Relaxed structures from a DFT study of Mo on Rh's site at the coherent twin boundary on (111) in Rh (Fm-3m)

They can include metastable forms and reference structures, such as a clean host or a free molecule. Learned potentials proposed many of the starting structures, and made any amorphous part.

A guest at one site (MoRh191), relaxed in r2SCAN:
192
Lattice="8.0634 -4.6554 0 0 9.3109 0 0 0 35.1183" pbc="T T T"
Rh 2.688 0.001 -0.003
Rh 5.377 -0.001 0
Rh 1.345 2.327 -0.003
Rh 4.031 2.327 -0.003
Rh 2.688 4.658 0
Rh 8.062 4.654 0
Rh 5.376 -3.104 2.191
Rh 1.345 -0.774 2.191
Rh 4.03 -0.774 2.191
Rh 6.717 -0.774 2.188
Rh 0.002 1.552 2.191
Rh 2.688 1.552 2.198
Rh 5.374 1.552 2.191
Rh 1.345 3.878 2.191
Rh 4.031 3.878 2.191
Rh 6.722 3.881 2.188
Rh 0 6.207 2.191
Rh 2.688 6.204 2.188
Rh 6.722 -3.877 4.389
Rh 5.372 -1.551 4.389
Rh 8.051 -1.545 4.366
Rh 1.346 0.777 4.396
Rh 4.03 0.777 4.396
Rh 6.717 0.779 4.389
Rh 2.688 3.102 4.396
Rh 5.388 3.111 4.366
Rh 1.343 5.427 4.389
Rh 4.033 5.427 4.389
Rh 2.688 7.745 4.366
Rh 0.004 7.76 4.389
Rh 4.03 -2.326 6.576
Rh 6.722 -2.327 6.576
Rh 2.688 0.014 6.604
Rh 5.381 -0.003 6.575
Rh 1.356 2.321 6.604
Rh 4.02 2.321 6.604
Rh 6.717 2.329 6.576
Rh 0 4.653 6.576
Rh 2.688 4.661 6.575
Rh 5.375 4.653 6.576
Rh 8.058 4.652 6.575
Rh 1.346 6.985 6.576
Rh 5.376 -3.104 8.777
Rh 1.346 -0.767 8.777
Rh 4.03 -0.767 8.777
Rh 6.722 -0.777 8.777
Rh 0.008 1.549 8.777
Rh 5.367 1.549 8.777
Mo 2.688 1.552 8.777
Rh 1.35 3.874 8.777
Rh 4.025 3.874 8.777
Rh 6.718 3.878 8.777
Rh 0 6.207 8.777
Rh 2.688 6.21 8.777
Rh 4.03 -2.326 10.979
Rh 6.722 -2.327 10.979
Rh 2.688 0.014 10.95
Rh 5.381 -0.003 10.979
Rh 1.356 2.321 10.95
Rh 4.02 2.321 10.95
Rh 6.717 2.329 10.979
Rh 0 4.653 10.979
Rh 2.688 4.661 10.979
Rh 5.375 4.653 10.979
Rh 8.058 4.652 10.979
Rh 1.346 6.985 10.979
Rh 6.722 -3.877 13.165
Rh 5.372 -1.551 13.165
Rh 8.051 -1.545 13.188
Rh 1.346 0.777 13.159
Rh 4.03 0.777 13.159
Rh 6.717 0.779 13.165
Rh 2.688 3.102 13.159
Rh 5.388 3.111 13.188
Rh 1.343 5.427 13.165
Rh 4.033 5.427 13.165
Rh 2.688 7.745 13.188
Rh 0.004 7.76 13.165
Rh 5.376 -3.104 15.363
Rh 1.345 -0.774 15.364
Rh 4.03 -0.774 15.364
Rh 6.717 -0.774 15.367
Rh 0.002 1.552 15.364
Rh 2.688 1.552 15.357
Rh 5.374 1.552 15.364
Rh 1.345 3.878 15.364
Rh 4.031 3.878 15.364
Rh 6.722 3.881 15.367
Rh 0 6.207 15.363
Rh 2.688 6.204 15.367
Rh 4.032 -2.328 17.56
Rh 6.72 -2.328 17.56
Rh 2.688 0.001 17.558
Rh 5.377 -0.001 17.555
Rh 1.345 2.327 17.558
Rh 4.031 2.327 17.558
Rh 6.72 2.328 17.56
Rh 0 4.655 17.56
Rh 2.688 4.658 17.555
Rh 5.376 4.655 17.56
Rh 8.062 4.654 17.555
Rh 1.344 6.983 17.56
Rh 6.72 -3.88 19.753
Rh 2.688 -1.551 19.754
Rh 5.376 -1.552 19.753
Rh 1.345 0.776 19.753
Rh 4.031 0.776 19.753
Rh 6.719 0.776 19.753
Rh 0 3.103 19.754
Rh 2.688 3.103 19.753
Rh 5.375 3.103 19.754
Rh 1.344 5.431 19.753
Rh 4.032 5.431 19.753
Rh 0 7.759 19.753
Rh 5.376 -3.104 21.95
Rh 1.344 -0.776 21.949
Rh 4.032 -0.776 21.949
Rh 6.719 -0.776 21.949
Rh 0 1.552 21.949
Rh 5.376 1.552 21.949
Rh 1.344 3.879 21.949
Rh 4.032 3.879 21.949
Rh 6.72 3.88 21.949
Rh 0 6.207 21.95
Rh 2.688 6.207 21.949
Rh 2.688 1.552 21.952
Rh 4.032 -2.328 24.137
Rh 6.72 -2.328 24.137
Rh 0 0 24.137
Rh 2.688 0 24.137
Rh 5.376 0 24.137
Rh 1.344 2.328 24.137
Rh 4.032 2.328 24.137
Rh 6.719 2.328 24.137
Rh 0 4.655 24.137
Rh 2.688 4.656 24.137
Rh 5.376 4.655 24.137
Rh 1.344 6.983 24.137
Rh 6.719 -3.88 26.336
Rh 2.688 -1.552 26.336
Rh 5.376 -1.552 26.336
Rh 1.344 0.776 26.336
Rh 4.031 0.776 26.336
Rh 6.72 0.776 26.336
Rh 0 3.104 26.336
Rh 2.688 3.103 26.336
Rh 5.376 3.104 26.336
Rh 1.344 5.432 26.336
Rh 4.032 5.432 26.336
Rh 0 7.759 26.336
Rh 4.032 -2.328 28.536
Rh 6.72 -2.328 28.536
Rh 0 0 28.536
Rh 2.688 0 28.536
Rh 5.376 0 28.536
Rh 1.344 2.328 28.536
Rh 4.032 2.328 28.536
Rh 6.719 2.328 28.536
Rh 0 4.655 28.536
Rh 2.688 4.656 28.536
Rh 5.376 4.655 28.536
Rh 1.344 6.983 28.536
Rh 5.376 -3.104 30.723
Rh 1.344 -0.776 30.724
Rh 4.032 -0.776 30.724
Rh 6.719 -0.776 30.724
Rh 0 1.552 30.724
Rh 2.688 1.552 30.721
Rh 5.376 1.552 30.724
Rh 1.344 3.879 30.724
Rh 4.032 3.879 30.724
Rh 6.72 3.88 30.724
Rh 0 6.207 30.723
Rh 2.688 6.207 30.724
Rh 6.72 -3.88 32.92
Rh 2.688 -1.551 32.919
Rh 5.376 -1.552 32.92
Rh 1.345 0.776 32.92
Rh 4.031 0.776 32.92
Rh 6.719 0.776 32.92
Rh 0 3.103 32.919
Rh 2.688 3.103 32.92
Rh 5.375 3.103 32.919
Rh 1.344 5.431 32.92
Rh 4.032 5.431 32.92
Rh 0 7.759 32.92
Rh 4.032 -2.328 35.113
Rh 6.72 -2.328 35.113
Rh 6.72 2.328 35.113
Rh 0 4.655 35.113
Rh 5.376 4.655 35.113
Rh 1.344 6.983 35.113

A guest at one site (MoRh191), relaxed in r2SCAN:
192
Lattice="8.0634 -4.6554 0 0 9.3109 0 0 0 35.1183" pbc="T T T"
Rh 0 0 0
Rh 5.376 0 -0.003
Rh 2.688 4.655 -0.003
Rh 5.365 -3.097 2.172
Rh 1.342 -0.775 2.196
Rh 4.028 -0.773 2.193
Rh 6.719 -0.78 2.193
Rh 0 1.549 2.196
Rh 2.699 1.558 2.172
Rh 5.379 1.554 2.193
Rh 1.344 3.875 2.193
Rh 4.035 3.882 2.193
Rh 6.722 3.881 2.196
Rh 0 6.195 2.172
Rh 2.684 6.209 2.193
Rh 6.729 -3.885 4.402
Rh 2.692 -1.554 4.388
Rh 5.375 -1.553 4.39
Rh 1.335 0.771 4.402
Rh 4.031 0.777 4.39
Rh 6.721 0.776 4.39
Rh 0 3.108 4.388
Rh 2.689 3.103 4.39
Rh 5.372 3.101 4.388
Rh 1.343 5.431 4.39
Rh 4.032 5.432 4.39
Rh 0 7.77 4.402
Rh 4.032 -2.328 6.576
Rh 6.731 -2.348 6.577
Mo 0 0 6.608
Rh 2.665 0 6.577
Rh 5.376 0 6.579
Rh 1.333 2.308 6.577
Rh 4.032 2.328 6.576
Rh 6.731 2.347 6.577
Rh 0 4.656 6.576
Rh 2.688 4.655 6.579
Rh 5.399 4.656 6.577
Rh 1.332 7.003 6.577
Rh 5.371 -3.101 8.782
Rh 1.353 -0.781 8.768
Rh 4.033 -0.776 8.776
Rh 6.719 -0.775 8.776
Rh 0 1.562 8.768
Rh 2.692 1.554 8.782
Rh 5.375 1.551 8.776
Rh 1.345 3.881 8.776
Rh 4.03 3.88 8.776
Rh 6.711 3.874 8.768
Rh 0 6.202 8.782
Rh 2.688 6.206 8.776
Rh 4.028 -2.326 10.981
Rh 6.715 -2.33 10.981
Rh 0 0 10.976
Rh 2.688 0.005 10.981
Rh 5.376 0 10.98
Rh 1.348 2.325 10.981
Rh 4.035 2.33 10.981
Rh 6.724 2.325 10.981
Rh 0 4.651 10.981
Rh 2.688 4.655 10.98
Rh 5.376 4.661 10.981
Rh 1.34 6.981 10.981
Rh 6.72 -3.88 13.166
Rh 2.687 -1.551 13.166
Rh 5.374 -1.551 13.169
Rh 1.344 0.776 13.166
Rh 4.033 0.777 13.169
Rh 6.72 0.774 13.169
Rh 0 3.102 13.166
Rh 2.69 3.104 13.169
Rh 5.377 3.104 13.166
Rh 1.344 5.429 13.169
Rh 4.03 5.432 13.169
Rh 0 7.759 13.166
Rh 5.376 -3.104 15.363
Rh 1.344 -0.776 15.363
Rh 4.032 -0.776 15.363
Rh 6.72 -0.776 15.363
Rh 0 1.551 15.363
Rh 2.688 1.552 15.363
Rh 5.375 1.552 15.363
Rh 1.344 3.88 15.363
Rh 4.031 3.879 15.363
Rh 6.72 3.88 15.363
Rh 0 6.207 15.363
Rh 2.688 6.207 15.363
Rh 4.032 -2.328 17.558
Rh 6.72 -2.328 17.558
Rh 0 0 17.558
Rh 2.688 0 17.558
Rh 5.376 0 17.558
Rh 1.344 2.327 17.558
Rh 4.032 2.328 17.558
Rh 6.72 2.328 17.558
Rh 0 4.655 17.558
Rh 2.688 4.655 17.558
Rh 5.376 4.656 17.558
Rh 1.344 6.983 17.558
Rh 6.72 -3.88 19.754
Rh 2.688 -1.552 19.753
Rh 5.376 -1.552 19.753
Rh 1.344 0.776 19.754
Rh 4.032 0.776 19.753
Rh 6.719 0.776 19.753
Rh 0 3.104 19.753
Rh 2.688 3.104 19.753
Rh 5.375 3.104 19.753
Rh 1.344 5.431 19.753
Rh 4.032 5.431 19.753
Rh 0 7.759 19.754
Rh 5.376 -3.104 21.949
Rh 1.344 -0.776 21.949
Rh 4.032 -0.776 21.949
Rh 6.72 -0.776 21.949
Rh 0 1.552 21.949
Rh 2.688 1.552 21.949
Rh 5.376 1.552 21.949
Rh 1.344 3.88 21.949
Rh 4.032 3.879 21.949
Rh 6.72 3.88 21.949
Rh 0 6.207 21.949
Rh 2.688 6.207 21.949
Rh 4.032 -2.328 24.136
Rh 6.719 -2.328 24.136
Rh 0 0 24.136
Rh 2.688 0 24.136
Rh 5.376 0 24.136
Rh 1.344 2.328 24.136
Rh 4.032 2.328 24.136
Rh 6.72 2.328 24.136
Rh 0 4.656 24.136
Rh 2.688 4.655 24.136
Rh 5.376 4.655 24.136
Rh 1.344 6.983 24.136
Rh 6.72 -3.88 26.335
Rh 2.688 -1.552 26.336
Rh 5.376 -1.552 26.336
Rh 1.343 0.776 26.335
Rh 4.032 0.776 26.336
Rh 6.719 0.776 26.336
Rh 0 3.104 26.336
Rh 2.688 3.104 26.336
Rh 5.376 3.104 26.336
Rh 1.344 5.431 26.336
Rh 4.032 5.431 26.336
Rh 0 7.76 26.335
Rh 4.031 -2.327 28.536
Rh 6.719 -2.328 28.536
Rh 0 0 28.534
Rh 2.688 0 28.536
Rh 5.376 0 28.536
Rh 1.344 2.328 28.536
Rh 4.032 2.328 28.536
Rh 6.72 2.328 28.536
Rh 0 4.655 28.536
Rh 2.688 4.655 28.536
Rh 5.376 4.655 28.536
Rh 1.344 6.983 28.536
Rh 5.376 -3.104 30.722
Rh 1.343 -0.775 30.722
Rh 4.031 -0.776 30.723
Rh 6.72 -0.776 30.723
Rh 0 1.551 30.722
Rh 2.687 1.551 30.722
Rh 5.376 1.552 30.723
Rh 1.344 3.879 30.723
Rh 4.032 3.879 30.723
Rh 6.72 3.88 30.722
Rh 0 6.208 30.722
Rh 2.688 6.208 30.723
Rh 6.72 -3.88 32.919
Rh 2.689 -1.553 32.922
Rh 5.375 -1.552 32.917
Rh 1.344 0.776 32.919
Rh 4.032 0.776 32.917
Rh 6.72 0.776 32.917
Rh 0 3.105 32.922
Rh 2.688 3.104 32.917
Rh 5.374 3.103 32.922
Rh 1.344 5.431 32.917
Rh 4.032 5.432 32.917
Rh 0 7.759 32.919
Rh 4.03 -2.327 35.112
Rh 6.72 -2.328 35.112
Rh 2.687 0 35.112
Rh 1.344 2.327 35.112
Rh 4.033 2.329 35.112
Rh 6.72 2.328 35.112
Rh 0 4.654 35.112
Rh 5.376 4.655 35.112
Rh 1.344 6.984 35.112

A guest at one site (MoRh191), relaxed in r2SCAN:
192
Lattice="8.0634 -4.6554 0 0 9.3109 0 0 0 35.1183" pbc="T T T"
Rh 4.028 -2.326 -0.003
Rh 0.002 0.001 -0.002
Rh 2.686 0.001 -0.002
Rh 5.372 0.002 -0.003
Rh 1.344 2.326 -0.002
Rh 6.723 2.329 -0.003
Rh -0.001 4.651 -0.003
Rh 2.688 4.651 -0.003
Rh 5.379 4.658 -0.003
Rh 5.376 -3.102 2.193
Rh 1.344 -0.767 2.204
Rh 4.036 -0.778 2.191
Rh 6.718 -0.777 2.193
Rh 0.008 1.547 2.204
Rh 2.68 1.547 2.204
Rh 5.375 1.553 2.193
Rh 1.344 3.884 2.191
Rh 4.033 3.879 2.193
Rh 6.716 3.877 2.191
Rh 0.002 6.207 2.193
Rh 2.686 6.207 2.193
Rh 6.74 -3.879 4.39
Rh 5.375 -1.552 4.39
Rh 2.677 -1.535 4.39
Mo 1.344 0.776 4.388
Rh 4.012 0.776 4.39
Rh 6.72 0.776 4.389
Rh 0.01 3.086 4.39
Rh 2.678 3.086 4.39
Rh 5.376 3.104 4.39
Rh 1.344 5.431 4.39
Rh 4.032 5.431 4.389
Rh 0.01 7.776 4.39
Rh 4.032 -2.326 6.577
Rh 6.715 -2.325 6.579
Rh 0.011 0.006 6.565
Rh 2.677 0.006 6.565
Rh 5.375 -0.001 6.577
Rh 1.344 2.315 6.565
Rh 4.036 2.33 6.579
Rh 6.719 2.329 6.577
Rh 0.002 4.655 6.577
Rh 2.686 4.655 6.577
Rh 5.376 4.654 6.577
Rh 1.344 6.978 6.579
Rh 1.344 -0.775 8.776
Rh 4.042 -0.782 8.801
Rh 6.722 -0.777 8.778
Rh 5.374 1.55 8.778
Rh 0.001 1.551 8.776
Rh 2.687 1.551 8.776
Rh 8.063 1.555 8.778
Rh 1.344 3.891 8.801
Rh 4.029 3.879 8.778
Rh 6.709 3.874 8.801
Rh 2.689 6.21 8.778
Rh 5.378 6.205 8.778
Rh 4.033 -2.329 10.983
Rh 6.72 -2.328 10.981
Rh 0 0 10.977
Rh 2.688 0 10.977
Rh 5.378 0 10.983
Rh 1.344 2.328 10.977
Rh 4.031 2.327 10.981
Rh 6.718 2.326 10.983
Rh -0.001 4.657 10.983
Rh 2.688 4.657 10.983
Rh 5.374 4.655 10.983
Rh 1.344 6.984 10.981
Rh 6.72 -3.879 13.168
Rh 2.687 -1.551 13.168
Rh 5.375 -1.551 13.17
Rh 1.344 0.776 13.165
Rh 4.031 0.776 13.168
Rh 6.72 0.776 13.164
Rh 0 3.103 13.168
Rh 2.688 3.103 13.168
Rh 5.376 3.104 13.17
Rh 1.344 5.431 13.17
Rh 4.032 5.431 13.164
Rh 0.001 7.76 13.168
Rh 5.376 -3.104 15.364
Rh 1.344 -0.776 15.364
Rh 4.032 -0.776 15.364
Rh 6.72 -0.776 15.364
Rh 0 1.552 15.364
Rh 2.688 1.552 15.364
Rh 5.375 1.552 15.364
Rh 1.344 3.88 15.364
Rh 4.031 3.879 15.364
Rh 6.719 3.879 15.364
Rh 0 6.208 15.364
Rh 2.688 6.208 15.364
Rh 4.032 -2.328 17.558
Rh 6.72 -2.328 17.559
Rh 0 0 17.558
Rh 2.688 0 17.558
Rh 5.376 0 17.558
Rh 1.344 2.328 17.558
Rh 4.031 2.328 17.559
Rh 6.719 2.328 17.558
Rh 0 4.656 17.558
Rh 2.688 4.656 17.558
Rh 5.375 4.655 17.558
Rh 1.344 6.984 17.559
Rh 6.72 -3.879 19.753
Rh 2.688 -1.552 19.753
Rh 5.376 -1.552 19.753
Rh 1.344 0.776 19.754
Rh 4.032 0.776 19.753
Rh 6.72 0.776 19.753
Rh 0 3.104 19.753
Rh 2.688 3.104 19.753
Rh 5.376 3.104 19.753
Rh 1.344 5.431 19.753
Rh 4.032 5.431 19.753
Rh 0 7.759 19.753
Rh 5.376 -3.104 21.949
Rh 1.344 -0.776 21.949
Rh 4.032 -0.776 21.949
Rh 6.72 -0.776 21.949
Rh 0 1.552 21.949
Rh 2.688 1.552 21.949
Rh 5.376 1.552 21.949
Rh 1.344 3.88 21.949
Rh 4.032 3.88 21.949
Rh 6.72 3.88 21.949
Rh 0 6.207 21.949
Rh 2.688 6.207 21.949
Rh 4.032 -2.328 24.136
Rh 6.719 -2.328 24.135
Rh 0 0 24.135
Rh 2.688 0 24.135
Rh 5.376 0 24.136
Rh 1.344 2.328 24.135
Rh 4.032 2.328 24.135
Rh 6.719 2.328 24.136
Rh 0 4.656 24.136
Rh 2.688 4.656 24.136
Rh 5.375 4.655 24.136
Rh 1.344 6.983 24.135
Rh 6.72 -3.879 26.335
Rh 2.687 -1.552 26.335
Rh 5.376 -1.552 26.336
Rh 1.344 0.776 26.333
Rh 4.032 0.776 26.335
Rh 6.72 0.776 26.335
Rh 0 3.103 26.335
Rh 2.688 3.103 26.335
Rh 5.376 3.104 26.336
Rh 1.344 5.431 26.336
Rh 4.032 5.431 26.335
Rh 0 7.759 26.335
Rh 4.032 -2.327 28.535
Rh 6.72 -2.328 28.534
Rh 0.001 0 28.535
Rh 2.687 0 28.535
Rh 5.375 0 28.535
Rh 1.344 2.327 28.535
Rh 4.031 2.327 28.534
Rh 6.72 2.328 28.535
Rh 0 4.655 28.535
Rh 2.688 4.655 28.535
Rh 5.376 4.655 28.535
Rh 1.344 6.984 28.534
Rh 5.375 -3.103 30.72
Rh 1.344 -0.776 30.722
Rh 4.033 -0.777 30.725
Rh 6.719 -0.776 30.72
Rh 0 1.552 30.722
Rh 2.687 1.552 30.722
Rh 5.376 1.552 30.72
Rh 1.344 3.881 30.725
Rh 4.032 3.88 30.72
Rh 6.718 3.879 30.725
Rh 0 6.207 30.72
Rh 2.688 6.207 30.72
Rh 6.72 -3.879 32.916
Rh 2.687 -1.551 32.916
Rh 5.373 -1.551 32.915
Rh 1.344 0.776 32.922
Rh 4.031 0.776 32.916
Rh 6.72 0.776 32.918
Rh 0 3.103 32.916
Rh 2.688 3.103 32.916
Rh 5.378 3.105 32.915
Rh 1.344 5.429 32.915
Rh 4.032 5.431 32.918
Rh 0.001 7.759 32.916
Rh 6.708 -2.321 35.094
Rh 4.043 2.334 35.094
Rh 1.344 6.97 35.094

A guest at one site (MoRh191), relaxed in r2SCAN:
192
Lattice="8.0634 -4.6554 0 0 9.3109 0 0 0 35.1183" pbc="T T T"
Rh 6.72 -2.326 -0.002
Rh 2.688 0.009 0.009
Rh 8.062 -0.001 -0.002
Rh 1.352 2.323 0.009
Rh 4.024 2.323 0.009
Rh 6.719 2.329 -0.002
Rh 5.377 4.654 -0.002
Rh 1.345 6.983 -0.002
Rh 4.03 6.983 -0.002
Rh 5.376 -3.104 2.193
Rh 1.354 -0.758 2.193
Rh 4.022 -0.758 2.193
Rh 6.719 -0.776 2.193
Rh 0.02 1.552 2.193
Mo 2.688 1.552 2.19
Rh 5.355 1.552 2.193
Rh 1.354 3.862 2.193
Rh 4.021 3.862 2.193
Rh 6.72 3.88 2.193
Rh 0 6.207 2.193
Rh 2.688 6.207 2.193
Rh 6.72 -3.881 4.39
Rh 5.376 -1.55 4.39
Rh 8.059 -1.549 4.391
Rh 1.352 0.781 4.377
Rh 4.023 0.781 4.377
Rh 6.719 0.775 4.39
Rh 2.688 3.094 4.377
Rh 5.38 3.106 4.391
Rh 1.345 5.431 4.39
Rh 4.03 5.431 4.39
Rh 0 7.76 4.39
Rh 2.688 7.754 4.391
Rh 4.032 -2.324 6.577
Rh 6.723 -2.33 6.577
Rh 2.688 0.002 6.577
Rh 5.386 -0.006 6.598
Rh 1.346 2.327 6.577
Rh 4.03 2.327 6.577
Rh 6.716 2.325 6.577
Rh 8.053 4.649 6.598
Rh 0.004 4.654 6.577
Rh 2.688 4.668 6.598
Rh 5.372 4.654 6.577
Rh 1.344 6.987 6.577
Rh 5.376 -3.104 8.778
Rh 1.344 -0.776 8.782
Rh 4.032 -0.776 8.782
Rh 6.718 -0.775 8.783
Rh 0 1.552 8.782
Rh 2.688 1.552 8.776
Rh 5.376 1.552 8.782
Rh 1.344 3.879 8.782
Rh 4.032 3.879 8.782
Rh 6.721 3.88 8.783
Rh 0 6.207 8.778
Rh 2.688 6.206 8.783
Rh 4.031 -2.328 10.979
Rh 6.72 -2.327 10.979
Rh 0 0 10.982
Rh 2.688 0.001 10.98
Rh 5.376 0 10.982
Rh 1.344 2.327 10.98
Rh 4.031 2.327 10.98
Rh 6.719 2.329 10.979
Rh -0.001 4.655 10.979
Rh 2.688 4.655 10.982
Rh 5.376 4.655 10.979
Rh 1.345 6.983 10.979
Rh 6.719 -3.88 13.167
Rh 2.688 -1.552 13.167
Rh 5.376 -1.552 13.167
Rh 1.344 0.776 13.167
Rh 4.032 0.776 13.167
Rh 6.72 0.776 13.167
Rh 0 3.104 13.167
Rh 2.688 3.104 13.167
Rh 5.376 3.104 13.167
Rh 1.344 5.432 13.167
Rh 4.032 5.432 13.167
Rh 0 7.759 13.167
Rh 5.376 -3.104 15.363
Rh 1.344 -0.776 15.363
Rh 4.032 -0.776 15.363
Rh 6.72 -0.776 15.363
Rh 0 1.552 15.363
Rh 2.688 1.552 15.363
Rh 5.376 1.552 15.363
Rh 1.344 3.879 15.363
Rh 4.032 3.879 15.363
Rh 6.719 3.879 15.363
Rh 0 6.207 15.363
Rh 2.688 6.207 15.363
Rh 4.032 -2.328 17.558
Rh 6.72 -2.328 17.558
Rh 0 0 17.558
Rh 2.688 0 17.558
Rh 5.376 0 17.558
Rh 1.344 2.328 17.558
Rh 4.032 2.328 17.558
Rh 6.719 2.328 17.558
Rh 0 4.655 17.558
Rh 2.688 4.656 17.558
Rh 5.376 4.655 17.558
Rh 1.344 6.983 17.558
Rh 6.72 -3.88 19.753
Rh 2.688 -1.552 19.753
Rh 5.376 -1.552 19.753
Rh 1.344 0.776 19.752
Rh 4.032 0.776 19.752
Rh 6.719 0.776 19.753
Rh 0 3.104 19.753
Rh 2.688 3.104 19.752
Rh 5.376 3.104 19.753
Rh 1.344 5.431 19.753
Rh 4.032 5.431 19.753
Rh 0 7.759 19.753
Rh 5.376 -3.104 21.948
Rh 1.344 -0.776 21.948
Rh 4.032 -0.776 21.948
Rh 6.719 -0.776 21.948
Rh 0 1.552 21.948
Rh 2.688 1.552 21.948
Rh 5.376 1.552 21.948
Rh 1.344 3.879 21.948
Rh 4.032 3.879 21.948
Rh 6.72 3.88 21.948
Rh 0 6.207 21.948
Rh 2.688 6.207 21.948
Rh 4.032 -2.328 24.135
Rh 6.72 -2.328 24.135
Rh 0 0 24.135
Rh 2.688 0 24.134
Rh 5.376 0 24.135
Rh 1.344 2.328 24.134
Rh 4.032 2.328 24.134
Rh 6.719 2.328 24.135
Rh 0 4.655 24.135
Rh 2.688 4.656 24.135
Rh 5.376 4.655 24.135
Rh 1.344 6.983 24.135
Rh 6.72 -3.88 26.335
Rh 2.688 -1.551 26.334
Rh 5.376 -1.552 26.335
Rh 1.345 0.776 26.334
Rh 4.031 0.776 26.334
Rh 6.719 0.776 26.335
Rh 0.001 3.103 26.334
Rh 2.688 3.103 26.334
Rh 5.375 3.103 26.334
Rh 1.344 5.431 26.335
Rh 4.032 5.431 26.335
Rh 0 7.759 26.335
Rh 4.032 -2.328 28.532
Rh 6.719 -2.328 28.532
Rh 2.688 0 28.535
Rh 5.377 -0.001 28.537
Rh 1.344 2.327 28.535
Rh 4.031 2.327 28.535
Rh 6.72 2.328 28.532
Rh 0 4.656 28.532
Rh 2.688 4.657 28.537
Rh 5.376 4.656 28.532
Rh 8.062 4.654 28.537
Rh 1.344 6.983 28.532
Rh 5.376 -3.104 30.722
Rh 1.345 -0.776 30.72
Rh 4.031 -0.776 30.72
Rh 6.718 -0.775 30.719
Rh 0.001 1.552 30.72
Rh 2.688 1.552 30.726
Rh 5.375 1.552 30.72
Rh 1.344 3.879 30.72
Rh 4.032 3.879 30.72
Rh 6.721 3.881 30.719
Rh 0 6.207 30.722
Rh 2.688 6.205 30.719
Rh 6.723 -3.877 32.92
Rh 5.372 -1.55 32.92
Rh 8.052 -1.545 32.899
Rh 1.346 0.777 32.921
Rh 4.03 0.777 32.921
Rh 6.716 0.778 32.92
Rh 2.688 3.102 32.921
Rh 5.387 3.11 32.899
Rh 1.344 5.428 32.92
Rh 4.032 5.428 32.92
Rh 2.688 7.746 32.899
Rh 0.003 7.761 32.92
Rh 5.38 -0.002 35.114
Rh 2.688 4.66 35.114
Rh 8.059 4.653 35.114
